Relaxed structures: amorphous Zr47La28Al25 oxynitride with 35% N

A learned potential made each cell by melting and quenching, and DFT then relaxed it at 0 K.

A cell of the glass, with its volume free (Al10La11N21O38Zr19), relaxed in r2SCAN+rVV10:
99
Lattice="11.2639 0 0 0 11.2639 0 0 0 11.2639" pbc="T T T"
Al 10.193 5.214 0.031
O 6.68 5.728 0.075
Zr 1.281 3.446 0.21
Al 8.469 8.01 0.152
Zr 3.98 0.289 0.441
O 0.628 5.557 0.512
N 6.044 11.168 0.591
O 9.274 6.534 0.661
O 9.498 9.321 0.729
N 10.277 3.54 0.841
O 4.807 4.023 0.993
La 7.237 3.814 1.231
La 5.025 6.695 1.247
O 7.036 8.18 1.197
O 2.207 10.939 1.493
N 1.818 7.685 1.64
Al 6.292 9.688 1.697
Zr 8.927 11.022 1.86
O 4.623 9.229 1.988
O 1.855 3.708 2.105
O 8.136 1.665 2.152
O 3.874 1.404 2.466
Zr 1.433 5.865 2.475
Zr 3.859 3.613 2.866
Zr 2.85 9.005 2.869
Al 2.298 0.741 3.005
N 3.481 5.657 2.99
La 8.68 7.017 3.002
N 7.443 10.245 3.02
La 10.027 2.929 3.201
O 8.423 4.751 3.189
O 5.86 3.416 3.307
N 10.151 10.875 3.423
La 6.242 1.117 3.595
O 10.99 5.967 3.608
O 6.528 6.704 3.785
N 0.969 1.752 3.877
N 2.282 10.553 4.156
Al 3.379 6.207 4.735
N 3.43 8.087 4.711
O 8.134 2.475 4.812
O 3.474 3.073 4.823
Zr 0.35 0.01 4.908
Zr 8.565 10.327 4.865
La 6.847 4.571 5.048
O 8.675 8.305 5.048
O 1.838 5.384 5.246
Al 0.054 5.54 5.285
Zr 1.652 2.87 5.599
N 6.748 11.09 5.551
La 5.916 7.822 5.709
N 10.771 3.782 5.817
O 4.697 5.731 5.807
N 9.803 0.437 6.03
Zr 2.709 9.566 6.032
O 0.69 9.53 6.238
O 1.563 1.031 6.47
Zr 9.215 2.483 6.504
Al 9.193 7.459 6.549
O 7.71 6.48 6.72
N 10.768 6.548 6.706
O 4.103 10.503 7.26
O 7.465 3.332 7.365
Zr 6.087 11.112 7.408
O 1.751 3.518 7.686
N 2.661 8.244 7.724
N 9.518 8.898 7.666
La 3.477 5.423 7.94
O 6.262 9.129 7.859
Zr 9.988 10.982 7.944
Zr 0.048 4.823 8.019
Zr 0.525 8.116 7.981
O 9.993 1.832 8.307
O 5.173 6.989 8.321
Al 7.925 9.113 8.556
La 2.19 1.153 8.724
N 7.944 10.944 8.663
O 5.744 1.27 8.83
Al 6.452 2.886 8.782
N 1.24 6.23 8.792
O 0.501 10.643 8.843
Zr 4.19 8.74 8.868
N 5.157 4.11 9.106
La 7.074 5.772 9.062
N 10.026 4.591 9.559
O 7.858 7.955 9.814
O 0.535 8.365 10.107
O 3.415 10.505 10.097
Zr 9.86 2.491 10.31
N 7.612 2.677 10.269
Zr 7.315 0.671 10.371
N 0.662 1.773 10.521
O 3.712 7.565 10.543
Al 4.221 3.721 10.619
O 2.728 4.704 10.57
Zr 1.791 6.936 10.709
O 3.502 2.073 10.833
O 9.309 0.531 11.067
La 0.355 10.409 11.189

A cell of the glass, with its volume free (Al10La11N21O38Zr19), relaxed in r2SCAN+rVV10:
99
Lattice="11.2179 0 0 0 11.2179 0 0 0 11.2179" pbc="T T T"
Zr 6.151 10.09 0.004
O 4.899 0.55 0.205
O 10.104 2.899 0.41
Zr 1.514 4.757 0.478
N 7.899 6.671 0.612
O 4.651 8.98 0.733
N 5.277 5.937 0.882
La 2.806 10.491 0.875
O 7.656 2.048 1.233
N 3.457 3.56 1.205
La 9.485 4.928 1.292
Al 10.749 8.605 1.542
N 2.604 6.339 1.613
Zr 8.92 0.295 1.737
N 1.281 1.146 1.721
N 6.951 10.708 1.758
Zr 5.872 1.213 1.971
Al 4.048 5.16 1.958
Al 6.675 6.394 1.965
O 0.653 4.143 2.232
N 1.206 9.05 2.287
O 10.667 7.01 2.394
O 9.704 9.669 2.553
Zr 2.596 2.451 2.677
O 7.653 5.181 2.876
N 3.985 0.926 3.006
Zr 1.496 7.185 3.133
O 9.879 1.129 3.258
O 6.573 7.57 3.308
O 4.522 5.208 3.63
La 0.537 10.92 3.643
O 6.662 1.59 3.824
La 8.804 7.412 3.785
La 10.985 3.357 4.53
N 2.37 3.264 4.68
La 7.382 3.708 4.69
O 2.815 7.72 4.685
O 9.537 5.184 4.83
La 8.074 0.166 5.04
Zr 4.715 0.794 5.011
Al 3.877 4.339 4.981
La 5.114 7.983 5.049
O 0.629 6.576 5.121
O 5.69 10.248 5.138
O 4.989 3.003 5.351
O 10.484 10.839 5.544
N 9.101 2.263 5.702
Al 10.379 6.186 6.068
N 9.267 7.713 6.12
Al 1.939 7.318 6.238
N 3.128 0.601 6.308
Al 2.389 2.28 6.313
O 4.502 5.261 6.407
O 6.299 1.336 6.506
N 0.629 2.476 6.801
Zr 10.45 9.37 6.905
O 7.168 4.207 7.069
O 6.589 8.219 7.19
N 1.058 8.631 7.176
Zr 10.096 1.418 7.252
O 3.807 7.894 7.268
Zr 5.41 3.238 7.376
O 1.924 5.916 7.447
N 8.475 10.936 7.573
O 3.125 3.274 7.709
N 10.548 5.308 7.68
Al 8.2 7.663 7.662
Zr 6.507 0.2 8.138
Zr 0.896 3.954 8.208
La 2.375 10.405 8.191
Zr 8.746 4.527 8.33
Zr 3.814 5.865 8.258
Al 5.221 8.395 8.271
O 11.037 10.848 8.422
O 9.574 8.503 8.633
N 9.696 2.671 8.84
O 5.592 1.891 8.877
O 5.116 10.056 8.862
O 5.089 4.463 9.139
N 8.087 6.447 9.056
La 0.577 7.307 9.391
N 5.047 7.119 9.536
Zr 9.231 10.389 9.556
O 7.463 0.413 9.997
O 2.589 5.867 10.039
N 1.365 3.269 10.147
O 2.107 0.531 10.216
La 3.722 2.473 10.208
O 7.754 4.061 10.256
Zr 6.449 5.732 10.348
O 2.343 8.696 10.337
O 7.682 9.11 10.265
Zr 8.526 2.223 10.529
Al 8.662 7.627 10.494
O 11.112 5.724 10.976
N 9.89 0.342 11.149
Zr 0.439 1.581 11.108
O 10.209 8.476 11.079
Zr 3.708 7.315 11.195

A cell of the glass, with its volume free (Al10La12N20O39Zr18), relaxed in r2SCAN+rVV10:
99
Lattice="11.1689 0 0 0 11.1689 0 0 0 11.1689" pbc="T T T"
La 9.009 1.174 0.012
Zr 9.717 8.894 0.244
Zr 1.074 2.617 0.501
Zr 1.574 7.984 0.528
N 2.837 9.684 0.603
O 5.619 7.325 0.73
N 5.627 4.473 0.796
Al 1.301 11.034 0.928
Zr 4.187 0.034 0.996
O 8.111 5.196 1.29
O 11.027 1.08 1.39
O 0.254 4.217 1.454
Zr 6.803 8.96 1.498
O 5.197 1.929 1.611
N 0.269 9.519 1.608
La 3.876 5.892 1.697
N 8.56 9.967 1.723
N 2.523 1.168 1.795
O 8.086 2.064 2.038
O 9.809 7.116 2.115
Zr 6.697 3.61 2.276
O 1.911 7.108 2.302
O 5.387 10.125 2.461
Al 8.376 6.128 2.836
O 2.811 4.295 2.991
O 7.369 7.62 3.088
Zr 10.131 8.844 3.128
Zr 3.474 2.486 3.299
La 6.616 0.671 3.447
La 0.551 5.454 3.423
La 2.444 9.187 3.594
La 10.323 1.181 3.652
N 6.872 5.104 3.733
O 4.237 7.141 3.957
N 5.44 2.706 4.092
O 9.429 5.539 4.159
O 10.87 3.269 4.35
O 0.341 8.29 4.436
O 0.94 11.024 4.423
O 9.187 10.064 4.544
Zr 6.137 6.815 4.643
O 3.664 10.972 4.672
O 8.055 2.847 4.869
Al 9.381 3.987 4.947
N 2.656 2.38 5.205
Al 6.445 3.859 5.174
Al 2.248 0.608 5.397
O 6.543 8.674 5.497
O 1.506 5.246 5.611
O 6.913 0.107 5.66
Zr 3.154 6.268 5.653
Al 7.87 9.778 5.663
N 4.824 5.115 5.765
O 2.911 8.409 5.911
O 10.187 1.199 6.206
O 7.083 6.317 6.53
La 11.047 10.021 6.474
La 4.824 10.105 6.499
Zr 4.168 2.823 6.597
La 0.732 3.091 6.688
O 9.675 4.161 6.688
La 8.151 1.509 7.027
N 1.629 0.388 7.111
N 6.477 3.574 7.116
O 8.682 9.847 7.203
O 4.509 1.047 7.405
Zr 8.598 5.56 7.638
Al 2.571 8.246 7.639
Zr 5.479 5.641 7.709
N 3.531 6.586 7.823
O 0.88 8.271 7.893
N 2.795 3.127 8.098
N 9.373 7.279 8.255
O 3.344 9.624 8.405
O 6.268 10.036 8.553
Zr 2.677 0.892 8.761
Al 11.107 7.17 8.834
Zr 7.966 8.752 8.828
Al 6.818 3.4 8.947
O 0.602 5.466 8.896
O 6.327 7.133 9.046
O 5.256 4.367 9.407
Zr 2.545 5.155 9.358
N 7.159 1.709 9.547
N 7.991 4.766 9.461
Al 6.008 0.26 9.687
O 9.151 10.087 9.897
La 4.529 8.486 10.035
N 4.356 0.919 10.233
O 1.397 0.722 10.417
O 10.588 2.863 10.474
N 11.048 7.493 10.634
N 2.922 6.731 10.69
Zr 4.562 2.937 10.908
Zr 6.774 5.864 10.89
N 2.749 3.761 10.973
La 10.102 5.146 11
O 8.011 7.822 10.966
O 6.058 10.245 11.119

A cell of the glass, with its volume free (Al10La11N21O38Zr19), relaxed in r2SCAN+rVV10:
99
Lattice="11.1083 0 0 0 11.1083 0 0 0 11.1083" pbc="T T T"
O 5.052 8.335 0
N 8.129 8.025 0.143
Al 4.474 6.663 0.314
N 0.287 1.681 0.374
Zr 1.818 0.102 0.515
O 0.157 6.919 0.643
O 8.952 0.472 0.706
O 8.035 3.647 0.78
Al 7.208 0.237 0.882
O 2.36 9.243 0.901
O 0.329 4.342 1.016
Zr 7.613 5.912 1.029
O 5.985 1.476 1.125
Zr 2.016 3.107 1.312
Al 10.313 0.936 1.751
O 4.152 3.38 1.775
Zr 0.396 8.711 1.762
Al 8.134 8.72 1.901
N 2.859 1.024 2.018
N 3.988 6.697 2.092
O 7.113 10.166 2.211
La 4.533 8.992 2.31
N 0.401 10.749 2.289
O 6.909 7.483 2.367
O 8.898 5.388 2.524
O 6.31 4.801 2.646
Zr 4.775 1.702 2.84
Zr 7.874 3.403 2.881
N 9.682 8.487 2.863
O 9.611 1.978 3.055
Zr 4.275 5.024 3.138
La 0.018 5.584 3.083
O 2.147 4.316 3.167
O 1.209 7.565 3.197
Al 1.766 0.169 3.405
O 6.643 2.066 3.769
O 5.013 11.089 3.995
O 2.656 9.931 4.114
La 7.723 6.666 4.366
O 4.05 2.805 4.483
Al 10.065 9.216 4.527
Al 10.549 1.793 4.644
O 11.058 3.653 4.643
N 1.242 1.316 4.701
N 7.932 4.214 4.78
La 7.356 11.101 4.757
O 9.9 11.053 4.848
O 4.646 8.577 4.921
Zr 2.053 3.117 5.049
La 2.516 7.499 5.009
O 4.197 5.547 5.104
Al 4.011 10.317 5.221
O 8.49 8.849 5.272
O 9.876 6.218 5.483
Zr 9.472 4.293 5.968
La 6 3.55 6.128
N 0.106 8.894 6.071
O 1.392 5.86 6.279
N 10.063 2.086 6.517
O 6.801 6.885 6.547
N 6.443 9.882 6.542
Zr 5.331 8.18 6.803
Zr 10.849 10.887 6.789
O 7.15 1.517 6.869
N 3.693 10.713 6.988
Zr 11.032 7.093 7.134
N 2.151 2.917 7.172
Zr 8.228 8.862 7.292
N 8.142 4.037 7.524
O 3.523 7.591 7.511
Al 8.558 2.247 7.67
La 3.058 5.216 7.908
Zr 2.907 1.038 8.132
Zr 0.29 2.679 8.124
O 5.244 4.667 8.12
N 9.267 10.498 8.064
N 9.229 7.328 8.241
La 6.027 0.119 8.368
N 0.683 0.621 8.493
La 7.279 5.795 8.7
O 6.494 8.43 8.721
O 4.637 1.919 8.766
N 0.794 7.141 9.045
N 9.341 2.109 9.35
N 0.11 4.333 9.325
La 2.607 8.676 9.458
Zr 10.056 0.23 9.857
O 2.966 11.056 9.933
O 3.172 6.494 10.246
Zr 9.988 7.587 10.169
Al 6.644 8.764 10.455
O 6.783 10.521 10.504
La 5.052 3.285 10.648
Zr 1.269 5.532 10.564
O 9.02 5.609 10.572
N 2.693 3.833 10.689
Zr 9.866 3.558 10.777
O 10.883 9.516 10.767
O 5.88 5.623 10.965

A cell of the glass, with its volume free (Al10La11N21O40Zr20), relaxed in r2SCAN+rVV10:
102
Lattice="11.2833 0 0 0 11.2833 0 0 0 11.2833" pbc="T T T"
La 1.344 4.323 0.003
La 9.976 7.101 0.173
O 4.52 8.188 0.443
La 2.406 0.974 0.521
Zr 6.514 7.411 0.789
O 4.454 11.111 1.074
Zr 8.187 1.314 1.21
O 9.439 10.936 1.182
N 9.982 4.942 1.358
O 1.89 9.251 1.364
O 6.875 2.956 1.579
O 3.16 5.394 1.627
O 3.565 2.709 1.911
O 0.702 0.507 2.046
Zr 2.122 7.121 2.049
Zr 11.217 9.929 2.065
N 6.907 6.022 2.163
Zr 4.348 9.409 2.21
O 0.794 3.353 2.525
O 9.897 8.265 2.5
O 6.259 8.743 2.516
O 7.238 0.385 2.738
O 9.313 2.429 2.66
Zr 8.018 4.449 2.667
La 5.183 1.276 2.881
Al 10.986 4.752 2.866
Zr 2.799 4.13 3.189
N 3.614 7.743 3.286
N 0.99 6.036 3.423
Zr 11.046 1.705 3.458
La 8.093 9.83 3.76
O 10.219 11.016 3.831
N 3.754 10.525 3.917
O 9.684 5.246 4.012
N 0.724 9.04 4.058
La 5.659 6.557 4.194
Zr 10.577 7.279 4.28
N 7.077 4.36 4.569
N 4.153 4.728 4.617
Zr 2.702 8.93 4.756
N 1.117 0.972 5.042
O 1.681 3.895 4.956
Al 0.202 10.578 5.087
N 4.907 1.568 5.203
O 10.471 2.8 5.172
O 9.153 8.254 5.379
Zr 3.037 0.505 5.687
Zr 5.436 3.452 5.698
Zr 8.673 3.575 5.69
Zr 1.868 5.84 5.74
O 6.885 10.381 5.881
Al 6.208 0.706 6.304
N 0.035 6.778 6.294
N 3.116 7.451 6.342
N 7.377 2.204 6.399
O 6.186 7.531 6.394
Zr 0.974 2.751 6.464
N 2.308 10.088 6.563
O 10.69 10.302 6.619
Al 6.891 9.072 7.103
O 8.977 4.774 7.304
Zr 10.113 8.468 7.275
N 2.494 1.665 7.411
N 1.623 4.759 7.498
Al 4.613 7.637 7.51
O 4.502 3.489 7.582
Al 2.156 8.55 7.586
N 5.475 0.639 8
O 10.833 2.543 7.966
Zr 10.815 5.361 7.978
O 8.37 9.098 8.105
La 0.828 0.093 8.325
Al 4.125 1.871 8.337
Al 3.377 4.685 8.261
O 4.623 6.041 8.272
O 5.63 8.893 8.339
O 0.62 8.881 8.506
La 7.134 5.816 8.727
La 7.605 1.762 8.797
O 10.04 6.965 8.825
N 3.145 8.186 9.082
O 6.699 3.711 9.444
O 9.933 0.483 9.453
Al 10.561 2.246 9.728
O 10.68 4.396 9.878
La 4.943 10.53 9.912
O 4.141 1.807 10.126
N 3.228 4.663 10.077
O 2.359 10.701 10.08
Zr 3.72 6.671 10.331
O 0.827 2.059 10.488
Zr 1.551 8.833 10.486
Zr 8.895 10.291 10.559
O 8.292 5.641 10.668
O 5.687 6.107 10.721
N 7.341 0.247 10.786
O 9.129 2.581 10.826
Al 9.326 4.304 11.075
La 5.202 3.722 11.219
N 1.56 6.875 11.233
O 8.013 8.458 11.167
O 10.912 9.317 11.179

A cell of the glass, with its volume free (Al10La11N21O38Zr19), relaxed in r2SCAN+rVV10:
99
Lattice="11.2323 0 0 0 11.2323 0 0 0 11.2323" pbc="T T T"
O 2.06 1.392 0.084
O 10.811 7.564 0.441
N 4.879 8.123 0.435
Zr 2.852 8.621 0.389
N 1.074 10.125 0.582
Zr 8.348 0.261 0.683
Zr 10.042 2.998 0.717
La 4.914 3.978 0.949
N 7.326 5.281 1.041
Zr 9.08 6.534 1.083
Al 6.028 6.755 1.069
N 3.836 10.5 1.13
Al 2.274 0.13 1.328
O 5.197 1.735 1.389
O 2.53 3.653 1.53
O 7.326 7.996 1.535
O 9.53 10.146 1.791
N 8.267 2.083 1.865
N 9.894 4.864 1.967
Zr 0.185 8.87 2.028
Zr 5.36 9.477 2.003
N 1.95 7.825 2.066
O 0.098 2.499 2.279
N 6.997 10.74 2.261
O 5.039 6.122 2.441
La 1.073 5.615 2.455
Al 8.259 9.146 2.575
O 9.654 7.762 2.728
Al 1.794 2.61 2.797
O 2.07 0.86 2.925
Zr 6.47 1.487 2.882
Zr 8.088 4.189 2.944
La 10.473 0.61 3.295
O 5.998 3.667 3.256
O 4.782 9.32 3.89
O 0.311 9.838 3.856
N 1.692 3.795 4.113
N 7.701 5.853 4.092
Zr 5.56 5.582 4.292
O 8.064 8.951 4.286
O 11.038 6.196 4.501
La 2.612 10.098 4.56
Zr 9.163 7.11 4.734
N 8.476 3.15 4.782
O 6.252 0.931 4.951
La 10.882 4.03 5.217
O 9.682 0.596 5.354
O 3.773 5.383 5.421
Al 2.795 3.912 5.537
O 5.915 7.229 5.67
La 6.332 9.463 5.728
Zr 8.053 1.548 6.128
Al 4.993 1.181 6.299
N 3.693 2.469 6.265
Al 8.004 4.308 6.255
O 6.261 4.669 6.343
N 1.494 0.154 6.365
O 4.334 10.731 6.434
O 9.139 8.264 6.494
O 2.244 8.684 6.496
O 9.163 5.632 6.584
La 10.594 10.202 6.757
N 1.42 4.082 6.973
Al 5.823 6.239 7.088
Zr 1.91 1.848 7.32
La 2.192 6.53 7.294
N 8.714 3.012 7.499
N 6.212 1.655 7.606
O 8.432 11.102 7.587
Zr 2.694 10.14 7.878
N 4.371 6.513 8.143
Zr 8.839 7.198 8.174
La 4.702 3.672 8.254
O 7.088 6.087 8.373
O 10.996 6.886 8.373
O 6.831 8.713 8.446
O 3.014 0.829 8.722
O 0.368 1.916 8.75
La 10.679 4.134 8.71
N 0.753 10.038 8.857
Al 7.913 10.065 8.936
Zr 7.618 1.956 9.078
O 9.344 8.984 9.233
O 4.05 9.54 9.376
Zr 5.204 7.783 9.496
Zr 0.134 8.259 9.823
N 6.255 3.16 10.029
O 2.047 7.629 9.967
N 7.24 0.031 10.179
Zr 0.543 0.423 10.171
O 3.419 3.532 10.177
O 8.948 3.49 10.245
Zr 7.377 4.932 10.217
O 9.025 6.25 10.155
La 4.745 0.562 10.419
O 5.593 6.002 10.634
O 0.454 3.843 10.893
Al 2.042 3.16 11.123
N 10.101 1.026 11.157
